Relaxed structures: I41/amd Sn(110) on P63mc Ru7B3(10-10)

8 cells of Sn(110) on 3 of Ru7B3(10-10), with [1-11] along [1-213]; the film is strained by +4.8% and −4.7% in the plane and +0.5% along its normal. The learned potential PET-MAD placed the film on the substrate, for up to three pairs of terminations. DFT then relaxed up to 6 Å on each side of the interface, with the rest of the substrate held and the rest of the film rigid, and the same atoms of each slab alone.

The interface (B36Ru84Sn48), relaxed in r2SCAN+rVV10:
168
Lattice="4.6995 7.4536 0 -9.3991 7.4536 0 0 0 38.4" pbc="T T F"
Ru -1.518 1.348 7.465
Ru -6.221 6.097 7.464
Ru -1.521 6.097 7.464
Ru 3.178 6.097 7.464
Ru -6.218 8.801 7.465
Ru -1.518 8.801 7.465
B 1.238 2.057 7.758
B -3.464 5.39 7.751
B 1.236 5.39 7.751
B -3.461 9.511 7.758
B 1.238 9.511 7.758
B -3.464 12.844 7.751
Ru -8.485 7.45 8.059
Ru -3.786 7.45 8.059
Ru 0.914 7.45 8.059
Ru -2.415 3.725 8.573
Ru 2.284 3.725 8.573
Ru -2.415 11.179 8.573
B -5.793 7.449 8.916
B -1.093 7.449 8.916
B 3.606 7.449 8.916
Ru -0.052 2.34 9.382
Ru -4.752 5.108 9.381
Ru -0.052 5.108 9.381
Ru -4.752 9.794 9.382
Ru -0.052 9.794 9.382
Ru -4.752 12.562 9.381
Ru -7.084 6.034 9.945
Ru -2.384 6.034 9.945
Ru 2.315 6.034 9.945
Ru -7.082 8.869 9.944
Ru -2.382 8.869 9.944
Ru 2.317 8.869 9.944
B -3.454 3.726 10.407
B 1.246 3.726 10.407
B -3.454 11.18 10.407
Ru -9.379 7.453 10.739
Ru -4.679 7.453 10.739
Ru 0.02 7.453 10.739
Ru -1.513 3.725 11.299
Ru -6.213 11.179 11.299
Ru -1.513 11.179 11.299
B -1.1 1.609 11.65
B -5.8 5.843 11.649
B -1.101 5.843 11.649
B 3.599 5.843 11.649
B -5.8 9.062 11.65
B -1.1 9.062 11.65
Ru 0.839 2.356 12.07
Ru -3.859 5.098 12.069
Ru 0.84 5.098 12.069
Ru -3.86 9.81 12.07
Ru 0.839 9.81 12.07
Ru -3.859 12.551 12.069
Ru -7.044 7.454 12.303
Ru -2.345 7.454 12.303
Ru 2.355 7.454 12.303
Ru -9.394 7.454 13.414
Ru -4.694 7.454 13.414
Ru 0.005 7.454 13.414
Ru -1.52 2.366 13.644
Ru -6.219 5.087 13.644
Ru -1.52 5.087 13.644
Ru 3.18 5.087 13.644
Ru -6.219 9.82 13.644
Ru -1.52 9.82 13.644
B -3.439 5.849 14.075
B 1.257 5.859 14.094
B -8.156 9.056 14.086
B -3.451 9.064 14.082
B 1.241 9.062 14.098
B -3.459 13.299 14.083
Ru -3.858 3.723 14.423
Ru 0.846 3.739 14.393
Ru -3.864 11.181 14.415
Ru -7.056 7.44 15.012
Ru -2.34 7.461 15.002
Ru 2.333 7.467 15.036
B -1.04 3.704 15.313
B -5.794 11.209 15.293
B -1.096 11.169 15.308
Ru -0.048 1.415 15.786
Ru -4.729 6.079 15.751
Ru -0.019 6.053 15.8
Ru -4.745 8.843 15.778
Ru -0.023 8.83 15.808
Ru -4.741 13.51 15.788
Ru -2.36 5.114 16.281
Ru -7.094 9.797 16.265
Ru -2.373 9.769 16.333
Ru -2.361 12.574 16.313
Ru -2.368 2.363 16.364
Ru 2.329 5.122 16.365
B -8.236 7.444 16.911
B -3.471 7.548 16.894
B 1.152 7.453 16.998
Ru -4.744 11.2 17.198
Ru -0.096 11.198 17.217
Ru -0.069 3.731 17.257
Ru -6.216 7.419 17.615
Ru 3.212 7.465 17.648
Ru -1.465 7.44 17.702
B -5.777 9.524 17.917
B -1.179 9.548 18.133
B -1.193 2.116 18.228
B -5.882 5.358 18.229
B -5.896 12.774 18.22
B -1.202 5.369 18.336
Ru -3.829 5.994 18.256
Ru 0.802 1.445 18.434
Ru -2.539 3.791 18.531
Ru 0.803 5.952 18.515
Ru 0.775 8.943 18.49
Ru -2.515 11.154 18.535
Ru -3.951 13.472 18.455
Ru 2.219 3.632 18.564
Ru -3.92 8.806 18.595
Ru -0.209 3.619 19.914
Ru -4.914 4.074 19.945
Ru -4.808 11.152 19.908
Sn -6.363 8.833 20.206
Sn 4.062 7.528 20.262
Sn -0.297 7.437 20.419
Sn -4.239 6.714 20.698
Sn -2.4 9.636 20.722
Sn -2.697 12.86 20.691
Sn -2.712 2.54 20.813
Sn 1.995 4.977 20.785
Sn 0.841 2.166 22.149
Sn -0.948 4.86 22.347
Sn -4.964 4.018 22.629
Sn -4.571 10.779 22.577
Sn -2.62 7.477 22.995
Sn 3.365 5.974 23.066
Sn -7.005 6.85 23.183
Sn 1.305 8.438 23.164
Sn -5.074 8.515 24.614
Sn -7.04 10.913 24.636
Sn -1.703 2.938 24.661
Sn 0.632 5.985 24.705
Sn -1.093 9.352 24.737
Sn -2.803 11.841 24.725
Sn 0.049 0.466 24.787
Sn -3.51 5.377 24.846
Sn 0.346 3.246 26.902
Sn -5.528 5.109 26.902
Sn -1.416 6.041 26.902
Sn 2.696 6.973 26.902
Sn -7.29 7.904 26.902
Sn -3.178 8.836 26.902
Sn 0.934 9.768 26.902
Sn -4.941 11.631 26.902
Sn -0.828 1.387 28.973
Sn -2.59 4.182 28.973
Sn 1.522 5.114 28.973
Sn -4.353 6.977 28.973
Sn -0.241 7.909 28.973
Sn -6.115 9.772 28.973
Sn -2.003 10.704 28.973
Sn -3.765 13.499 28.973
Sn -4.647 3.714 31.047
Sn -0.534 4.646 31.047
Sn -6.409 6.509 31.047
Sn -2.297 7.441 31.047
Sn 1.815 8.372 31.047
Sn -8.171 9.304 31.047
Sn -4.059 10.236 31.047
Sn -5.821 13.031 31.047

The strained slab of I41/amd Sn(110) alone (Sn48), relaxed in r2SCAN+rVV10:
48
Lattice="4.6995 7.4536 0 -9.3991 7.4536 0 0 0 24" pbc="T T F"
Sn -0.719 0.689 6.845
Sn -2.483 3.483 6.844
Sn 1.63 4.414 6.846
Sn -4.244 6.279 6.845
Sn -0.135 7.211 6.844
Sn -6.008 9.073 6.845
Sn -1.895 10.005 6.845
Sn -3.658 12.801 6.844
Sn 1.065 2.017 8.788
Sn -4.808 3.881 8.787
Sn -0.698 4.813 8.786
Sn 3.416 5.745 8.786
Sn -6.571 6.676 8.787
Sn -2.459 7.608 8.787
Sn 1.653 8.539 8.786
Sn -4.222 10.403 8.786
Sn -1.463 2.528 10.913
Sn -3.225 5.322 10.914
Sn 0.887 6.254 10.913
Sn -4.988 8.118 10.914
Sn -0.875 9.05 10.913
Sn -6.75 10.914 10.913
Sn -2.637 11.844 10.913
Sn -4.4 14.639 10.914
Sn 0.478 3.45 13.013
Sn -5.396 5.314 13.013
Sn -1.284 6.246 13.013
Sn 2.828 7.177 13.013
Sn -7.158 8.109 13.013
Sn -3.046 9.041 13.013
Sn 1.066 9.972 13.013
Sn -4.809 11.836 13.013
Sn -0.696 1.591 15.084
Sn -2.458 4.386 15.084
Sn 1.654 5.318 15.084
Sn -4.22 7.181 15.084
Sn -0.108 8.113 15.084
Sn -5.983 9.976 15.084
Sn -1.871 10.908 15.084
Sn -3.633 13.703 15.084
Sn -4.514 3.918 17.158
Sn -0.402 4.85 17.158
Sn -6.277 6.713 17.158
Sn -2.165 7.645 17.158
Sn 1.948 8.577 17.158
Sn -8.039 9.508 17.158
Sn -3.927 10.44 17.158
Sn -5.689 13.235 17.158

The interface (B36Ru84Sn48), relaxed in r2SCAN+rVV10:
168
Lattice="4.6995 7.4536 0 -9.3991 7.4536 0 0 0 38.4" pbc="T T F"
Ru -0.206 3.723 7.425
Ru -4.905 11.177 7.425
Ru -0.206 11.177 7.425
Ru -1.56 1.412 7.654
B 1.051 2.009 7.684
B -3.657 5.44 7.678
B 1.043 5.44 7.678
Ru -6.264 6.035 7.65
Ru -1.564 6.035 7.65
Ru 3.136 6.035 7.65
Ru -6.259 8.865 7.654
Ru -1.56 8.865 7.654
B -3.649 9.462 7.684
B 1.051 9.462 7.684
B -3.657 12.893 7.678
Ru -8.523 7.452 8.296
Ru -3.824 7.452 8.296
Ru 0.876 7.452 8.296
Ru -2.505 3.724 8.572
Ru 2.194 3.724 8.572
Ru -2.505 11.177 8.572
B -5.853 7.448 9.076
B -1.153 7.448 9.076
B 3.547 7.448 9.076
Ru -0.043 2.343 9.591
Ru -4.743 5.108 9.589
Ru -0.043 5.108 9.589
Ru -4.742 9.796 9.591
Ru -0.043 9.796 9.591
Ru -4.743 12.562 9.589
Ru -7.107 6.022 10.147
Ru -2.407 6.022 10.147
Ru 2.293 6.022 10.147
Ru -7.104 8.882 10.145
Ru -2.405 8.882 10.145
Ru 2.295 8.882 10.145
B -3.38 3.728 10.548
B 1.32 3.729 10.548
B -3.38 11.182 10.548
Ru -9.395 7.453 10.894
Ru -4.695 7.453 10.894
Ru 0.004 7.453 10.894
Ru -1.535 3.726 11.534
Ru -6.234 11.18 11.534
Ru -1.535 11.18 11.534
B -1.106 1.61 11.822
B -5.805 5.843 11.821
B -1.105 5.843 11.821
B 3.594 5.843 11.821
B -5.805 9.064 11.822
B -1.106 9.064 11.822
Ru 0.83 2.366 12.255
Ru -3.87 5.087 12.255
Ru 0.83 5.087 12.255
Ru -3.87 9.82 12.255
Ru 0.83 9.82 12.255
Ru -3.87 12.541 12.255
Ru -7.044 7.454 12.486
Ru -2.345 7.454 12.486
Ru 2.355 7.454 12.486
Ru -9.394 7.454 13.597
Ru -4.694 7.454 13.597
Ru 0.005 7.454 13.597
Ru -1.52 2.387 13.831
Ru -6.229 5.1 13.849
Ru -1.518 5.072 13.832
Ru 3.195 5.079 13.837
Ru -6.204 9.818 13.843
Ru -1.529 9.832 13.83
B -3.466 5.832 14.267
B 1.26 5.851 14.265
B -8.158 9.069 14.261
B -3.456 9.054 14.284
B 1.238 9.082 14.25
B -3.48 13.297 14.28
Ru -3.882 3.737 14.622
Ru 0.833 3.723 14.57
Ru -3.841 11.177 14.604
Ru -2.352 7.428 15.201
Ru -7.058 7.456 15.185
Ru 2.338 7.495 15.185
B -5.746 11.184 15.511
B -1.151 11.172 15.522
B -1.01 3.745 15.608
Ru -0.051 6.005 15.94
Ru -0.04 8.847 15.933
Ru -0.053 1.437 15.957
Ru -4.748 6.079 15.97
Ru -4.74 8.824 15.983
Ru -4.758 13.57 15.974
Ru -2.395 2.343 16.508
Ru -2.402 5.145 16.547
Ru 2.309 5.117 16.487
Ru -2.373 9.733 16.522
Ru -7.08 9.812 16.517
Ru -2.404 12.62 16.531
B 1.129 7.449 17.039
B -3.48 7.392 17.12
B -8.208 7.559 17.102
Ru -0.104 11.158 17.341
Ru -4.741 11.241 17.379
Ru -0.21 3.75 17.566
Ru -1.402 7.454 17.801
Ru -6.213 7.451 17.949
Ru 3.161 7.513 17.85
B -5.705 9.563 18.127
B -5.899 5.301 18.252
B 3.414 5.424 18.268
B -1.374 5.355 18.428
B -1.312 9.537 18.37
B -1.517 2.178 18.473
Ru 0.807 6.022 18.52
Ru 0.85 8.955 18.514
Ru 0.615 1.492 18.571
Ru -3.94 5.966 18.581
Ru -3.821 8.826 18.591
Ru -3.955 13.545 18.57
Ru 2.274 3.692 18.779
Ru -2.436 11.215 19.11
Ru -2.244 3.817 19.567
Sn -6.689 8.935 20.267
Sn -0.054 10.724 20.316
Sn -2.15 6.846 20.394
Sn -5.046 11.89 20.404
Sn 0.276 4.118 20.457
Sn -6.462 5.972 20.54
Sn 1.635 7.511 20.56
Sn 4.48 7.612 20.684
Sn -3.301 9.636 21.111
Sn -2.279 3.705 22.315
Sn -4.136 6.365 22.701
Sn -0.097 7.194 22.82
Sn -5.627 9.095 22.927
Sn 1.834 4.353 22.972
Sn -1.21 10.013 23.068
Sn -4.098 13.308 23.068
Sn 1.445 9.246 24.627
Sn -1.075 5.206 24.741
Sn 2.927 6.591 24.753
Sn -7.013 7.358 24.837
Sn 0.662 2.503 24.894
Sn -5.294 4.767 24.884
Sn -2.82 8.136 24.858
Sn -4.539 10.951 24.889
Sn -1.387 2.178 26.945
Sn -3.149 4.973 26.945
Sn 0.963 5.905 26.945
Sn -4.911 7.768 26.945
Sn -0.799 8.7 26.945
Sn -6.673 10.563 26.945
Sn -2.562 11.495 26.945
Sn -4.324 14.29 26.945
Sn -0.211 4.046 29.017
Sn -6.086 5.909 29.017
Sn -1.973 6.841 29.017
Sn 2.139 7.773 29.017
Sn -7.848 8.704 29.017
Sn -3.736 9.636 29.017
Sn 0.376 10.568 29.017
Sn -5.498 12.431 29.017
Sn -0.505 0.783 31.09
Sn -2.267 3.578 31.09
Sn 1.845 4.509 31.09
Sn -4.03 6.373 31.09
Sn 0.082 7.305 31.09
Sn -5.792 9.168 31.09
Sn -1.68 10.1 31.09
Sn -3.442 12.895 31.09

The interface (B36Ru84Sn48), relaxed in r2SCAN+rVV10:
168
Lattice="4.6995 7.4536 0 -9.3991 7.4536 0 0 0 38.4" pbc="T T F"
Ru -2.777 3.712 7.058
Ru 1.922 3.712 7.058
Ru -2.777 11.166 7.058
Ru -0.363 3.729 7.781
Ru -5.063 11.182 7.781
Ru -0.363 11.182 7.781
Ru -1.617 1.491 8.19
B 1.013 2.025 8.197
B -3.686 5.42 8.195
B 1.014 5.42 8.195
Ru -6.323 5.961 8.189
Ru -1.623 5.961 8.189
Ru 3.076 5.961 8.189
Ru -6.316 8.945 8.19
Ru -1.617 8.945 8.19
B -3.686 9.479 8.197
B 1.013 9.479 8.197
B -3.686 12.874 8.195
Ru -8.567 7.453 8.879
Ru -3.867 7.453 8.879
Ru 0.832 7.453 8.879
Ru -2.37 3.727 9.518
Ru 2.33 3.727 9.518
Ru -2.37 11.181 9.518
B -5.876 7.449 9.635
B -1.176 7.449 9.635
B 3.523 7.449 9.635
Ru 0.001 2.327 10.123
Ru -4.699 5.122 10.121
Ru 0.001 5.122 10.121
Ru -4.699 9.781 10.123
Ru 0.001 9.781 10.123
Ru -4.699 12.576 10.121
Ru -7.073 6.054 10.74
Ru -2.373 6.054 10.74
Ru 2.326 6.054 10.74
Ru -7.071 8.85 10.737
Ru -2.371 8.85 10.737
Ru 2.329 8.85 10.737
B -3.499 3.728 11.272
B 1.201 3.728 11.272
B -3.499 11.181 11.272
Ru -9.37 7.454 11.476
Ru -4.671 7.454 11.476
Ru 0.029 7.454 11.476
Ru -1.477 3.726 12.104
Ru -6.177 11.179 12.104
Ru -1.477 11.179 12.104
B -1.105 1.607 12.434
B -5.805 5.847 12.434
B -1.105 5.847 12.434
B 3.594 5.847 12.434
B -5.805 9.06 12.434
B -1.105 9.06 12.434
Ru 0.83 2.366 12.873
Ru -3.87 5.087 12.873
Ru 0.83 5.087 12.873
Ru -3.87 9.82 12.873
Ru 0.83 9.82 12.873
Ru -3.87 12.541 12.873
Ru -7.044 7.454 13.103
Ru -2.345 7.454 13.103
Ru 2.355 7.454 13.103
Ru -0.003 0.003 14.175
Ru -4.696 7.462 14.198
Ru 0.002 7.458 14.2
Ru -6.226 5.08 14.433
Ru -6.22 9.835 14.447
Ru -1.499 2.355 14.476
Ru -1.496 5.083 14.453
Ru 3.209 5.105 14.47
Ru -1.513 9.815 14.458
B -3.426 5.857 14.859
B 1.25 5.854 14.897
B -8.191 9.074 14.882
B -3.461 9.069 14.87
B 1.242 9.059 14.897
B -3.481 13.309 14.891
Ru -3.869 3.719 15.185
Ru 0.844 3.734 15.185
Ru -3.864 11.193 15.173
Ru -7.083 7.477 15.787
Ru -2.353 7.477 15.794
Ru 2.348 7.461 15.818
B -1.074 11.17 16.131
B -1.017 3.711 16.184
B -5.694 11.202 16.206
Ru -4.706 6.059 16.533
Ru -0.016 6.053 16.601
Ru -4.726 8.881 16.558
Ru -0.032 8.858 16.619
Ru -0.01 1.431 16.654
Ru -4.706 13.49 16.66
Ru -2.385 5.114 17.099
Ru -7.049 9.805 17.091
Ru -2.337 12.593 17.082
Ru -2.374 2.335 17.169
Ru 2.333 5.113 17.173
Ru -2.421 9.805 17.172
B -8.185 7.466 17.724
B -3.56 7.492 17.742
B 1.225 7.482 17.729
Ru -0.122 11.208 18.009
Ru -0.098 3.746 18.119
Ru -4.855 11.162 18.167
Ru -6.116 7.426 18.303
Ru -1.533 7.456 18.395
Ru 3.204 7.466 18.476
B -0.868 1.948 18.735
B -1.077 9.491 18.727
B -5.556 12.984 18.738
B -1.138 5.434 18.763
B -5.911 5.402 18.884
B -5.994 9.511 18.914
Ru -3.88 5.975 19.172
Ru 0.785 6.078 19.233
Ru -4.022 8.843 19.288
Ru -8.303 8.925 19.307
Ru 0.746 8.868 19.325
Ru -3.599 13.466 19.315
Sn -2.556 3.672 19.718
Sn 2.139 3.9 19.93
Sn -2.607 11.072 19.87
Sn -6.457 7.768 20.934
Sn -1.024 6.967 20.999
Sn 2.34 7.396 21.027
Sn -4.159 6.066 21.765
Sn -0.497 9.766 21.81
Sn 0.271 1.456 21.95
Sn -4.104 13.342 21.981
Sn -3.89 9.079 22.094
Sn -2.292 2.842 22.588
Sn -6.026 11.169 22.734
Sn -1.635 12.307 23.422
Sn -1.93 5.687 23.654
Sn 1.732 6.427 23.7
Sn -7.671 9.435 24.611
Sn -3.435 10.546 25.095
Sn -5.108 13.232 25.123
Sn -1.717 8.131 25.238
Sn 2.38 8.853 25.238
Sn -4.035 3.977 25.252
Sn 0.204 4.45 25.281
Sn -5.852 7.131 25.252
Sn -0.209 1.745 27.311
Sn -1.971 4.54 27.311
Sn 2.141 5.472 27.311
Sn -7.846 6.404 27.311
Sn -3.734 7.336 27.311
Sn 0.378 8.267 27.311
Sn -5.496 10.131 27.311
Sn -1.384 11.062 27.311
Sn -3.146 2.681 29.382
Sn 0.966 3.613 29.382
Sn -4.908 5.476 29.382
Sn -0.796 6.408 29.382
Sn 3.316 7.34 29.382
Sn -6.67 8.272 29.382
Sn -2.558 9.203 29.382
Sn -4.321 11.998 29.382
Sn -1.09 3.145 31.456
Sn -2.852 5.94 31.456
Sn 1.26 6.872 31.456
Sn -8.727 7.803 31.456
Sn -4.614 8.735 31.456
Sn -0.502 9.667 31.456
Sn -6.377 11.53 31.456
Sn -2.265 12.462 31.456
